Relaxed point defects in Mo3TiNb4 (P4mm)

Each is one defect in a periodic cell, named by the atoms that it adds and removes. Nearby atoms may have rearranged, and its site needn't be the most stable one. Unless it was free, the lattice is the bulk crystal's, which may come from another functional.

Cu in place of one Ti atom (CuMo27Nb36Ti8), relaxed in r2SCAN:
72
Lattice="9.6746 0 0 0 9.6746 0 0 0 12.9224" pbc="T T T"
Cu 1.612 1.612 1.535
Ti 4.859 1.612 1.553
Ti 8.041 1.612 1.553
Ti 4.832 4.832 1.565
Ti 8.067 4.832 1.565
Ti 1.612 4.859 1.553
Ti 1.612 8.041 1.553
Ti 4.832 8.067 1.565
Ti 8.067 8.067 1.565
Mo 0.017 0.017 3.075
Mo 3.208 0.017 3.075
Mo 0.017 3.208 3.075
Mo 3.208 3.208 3.075
Mo 6.45 3.231 3.139
Mo 3.231 6.45 3.139
Mo 6.45 6.45 3.147
Mo 9.668 6.45 3.139
Mo 6.45 9.668 3.139
Nb 1.612 1.612 4.645
Nb 4.831 1.612 4.678
Nb 8.068 1.612 4.678
Nb 1.612 4.831 4.678
Nb 4.841 4.841 4.705
Nb 8.058 4.841 4.705
Nb 1.612 8.068 4.678
Nb 4.841 8.058 4.705
Nb 8.058 8.058 4.705
Mo 0.002 0.002 6.305
Mo 3.223 0.002 6.305
Mo 0.002 3.223 6.305
Mo 3.223 3.223 6.305
Mo 6.45 3.228 6.341
Mo 3.228 6.45 6.341
Mo 6.45 6.45 6.346
Mo 9.672 6.45 6.341
Mo 6.45 9.672 6.341
Nb 1.612 1.612 7.882
Nb 4.834 1.612 7.89
Nb 8.066 1.612 7.89
Nb 1.612 4.834 7.89
Nb 4.835 4.835 7.903
Nb 8.064 4.835 7.903
Nb 1.612 8.066 7.89
Nb 4.835 8.064 7.903
Nb 8.064 8.064 7.903
Nb 6.45 0.001 9.616
Nb 3.227 3.227 9.638
Nb 6.45 3.224 9.616
Nb 9.673 3.227 9.638
Nb 0.001 6.45 9.616
Nb 3.224 6.45 9.616
Nb 6.45 6.45 9.639
Nb 3.227 9.673 9.638
Nb 9.673 9.673 9.638
Nb 4.839 4.839 11.34
Nb 8.06 4.839 11.34
Nb 4.839 8.06 11.34
Nb 8.06 8.06 11.34
Nb 1.612 1.612 11.376
Nb 4.834 1.612 11.356
Nb 8.066 1.612 11.356
Nb 1.612 4.834 11.356
Nb 1.612 8.066 11.356
Mo 0.014 0.014 12.901
Mo 3.211 0.014 12.901
Mo 0.014 3.211 12.901
Mo 3.211 3.211 12.901
Mo 6.45 3.235 12.857
Mo 3.235 6.45 12.857
Mo 6.45 6.45 12.87
Mo 9.665 6.45 12.857
Mo 6.45 9.665 12.857

Cu in place of one Nb atom (CuMo27Nb35Ti9), relaxed in r2SCAN:
72
Lattice="9.6746 0 0 0 9.6746 0 0 0 12.9224" pbc="T T T"
Ti 1.606 1.606 1.545
Ti 8.069 1.606 1.545
Ti 4.837 4.837 1.536
Ti 1.606 8.069 1.545
Ti 8.069 8.069 1.545
Ti 4.837 1.613 1.557
Ti 1.613 4.837 1.557
Ti 8.062 4.837 1.557
Ti 4.837 8.062 1.557
Mo 0 0 3.136
Mo 3.224 0 3.124
Mo 6.45 0 3.124
Mo 0 3.224 3.124
Mo 3.223 3.223 3.116
Mo 6.452 3.223 3.116
Mo 0 6.45 3.124
Mo 3.223 6.452 3.116
Mo 6.452 6.452 3.116
Nb 1.61 1.61 4.71
Nb 4.837 1.616 4.69
Nb 8.065 1.61 4.71
Nb 1.616 4.837 4.69
Nb 4.837 4.837 4.7
Nb 8.059 4.837 4.69
Nb 1.61 8.065 4.71
Nb 4.837 8.059 4.69
Nb 8.065 8.065 4.71
Mo 0 0 6.348
Mo 3.217 0 6.349
Mo 6.457 0 6.349
Mo 0 3.217 6.349
Mo 3.229 3.229 6.326
Mo 6.445 3.229 6.326
Mo 3.229 6.445 6.326
Mo 6.445 6.445 6.326
Mo 0 6.457 6.349
Nb 1.6 1.6 7.91
Nb 4.837 1.609 7.901
Nb 8.075 1.6 7.91
Nb 1.609 4.837 7.901
Nb 4.837 4.837 7.889
Nb 8.066 4.837 7.901
Nb 1.6 8.075 7.91
Nb 4.837 8.066 7.901
Nb 8.075 8.075 7.91
Cu 0 0 9.622
Nb 3.199 0 9.617
Nb 6.475 0 9.617
Nb 0 3.199 9.617
Nb 3.214 3.214 9.618
Nb 6.461 3.214 9.618
Nb 0 6.475 9.617
Nb 3.214 6.461 9.618
Nb 6.461 6.461 9.618
Nb 1.604 1.604 11.345
Nb 4.837 1.608 11.332
Nb 8.071 1.604 11.345
Nb 1.608 4.837 11.332
Nb 4.837 4.837 11.334
Nb 8.066 4.837 11.332
Nb 1.604 8.071 11.345
Nb 4.837 8.066 11.332
Nb 8.071 8.071 11.345
Mo 0 0 12.854
Mo 3.22 0 12.854
Mo 6.455 0 12.854
Mo 0 3.22 12.854
Mo 3.231 3.231 12.873
Mo 6.443 3.231 12.873
Mo 3.231 6.443 12.873
Mo 6.443 6.443 12.873
Mo 0 6.455 12.854

Cu in place of one Mo atom (CuMo26Nb36Ti9), relaxed in r2SCAN:
72
Lattice="9.6746 0 0 0 9.6746 0 0 0 12.9224" pbc="T T T"
Cu 0 0 0.065
Ti 4.837 1.606 1.538
Ti 1.606 4.837 1.538
Ti 4.837 4.837 1.519
Ti 8.068 4.837 1.538
Ti 4.837 8.068 1.538
Ti 1.639 1.639 1.598
Ti 8.036 1.639 1.598
Ti 1.639 8.036 1.598
Ti 8.036 8.036 1.598
Mo 0 0 3.13
Mo 3.227 0 3.125
Mo 6.448 0 3.125
Mo 0 3.227 3.125
Mo 3.23 3.23 3.104
Mo 6.444 3.23 3.104
Mo 0 6.448 3.125
Mo 3.23 6.444 3.104
Mo 6.444 6.444 3.104
Nb 1.608 1.608 4.704
Nb 4.837 1.612 4.686
Nb 8.067 1.608 4.704
Nb 1.612 4.837 4.686
Nb 4.837 4.837 4.655
Nb 8.063 4.837 4.686
Nb 1.608 8.067 4.704
Nb 4.837 8.063 4.686
Nb 8.067 8.067 4.704
Mo 3.225 0 6.338
Mo 6.45 0 6.338
Mo 0 3.225 6.338
Mo 3.223 3.223 6.318
Mo 6.451 3.223 6.318
Mo 0 6.45 6.338
Mo 3.223 6.451 6.318
Mo 6.451 6.451 6.318
Mo 0 0 6.359
Nb 1.608 1.608 7.919
Nb 4.837 1.61 7.886
Nb 8.066 1.608 7.919
Nb 1.61 4.837 7.886
Nb 4.837 4.837 7.86
Nb 8.065 4.837 7.886
Nb 1.608 8.066 7.919
Nb 4.837 8.065 7.886
Nb 8.066 8.066 7.919
Nb 3.219 0 9.628
Nb 6.456 0 9.628
Nb 0 3.219 9.628
Nb 3.237 3.237 9.59
Nb 6.438 3.237 9.59
Nb 3.237 6.438 9.59
Nb 6.438 6.438 9.59
Nb 0 6.456 9.628
Nb 0 0 9.678
Nb 4.837 1.604 11.331
Nb 1.604 4.837 11.331
Nb 4.837 4.837 11.3
Nb 8.071 4.837 11.331
Nb 4.837 8.071 11.331
Nb 1.627 1.627 11.369
Nb 8.048 1.627 11.369
Nb 1.627 8.048 11.369
Nb 8.048 8.048 11.369
Mo 3.218 3.218 12.84
Mo 6.456 3.218 12.84
Mo 3.218 6.456 12.84
Mo 6.456 6.456 12.84
Mo 3.19 0 12.878
Mo 6.485 0 12.878
Mo 0 3.19 12.878
Mo 0 6.485 12.878
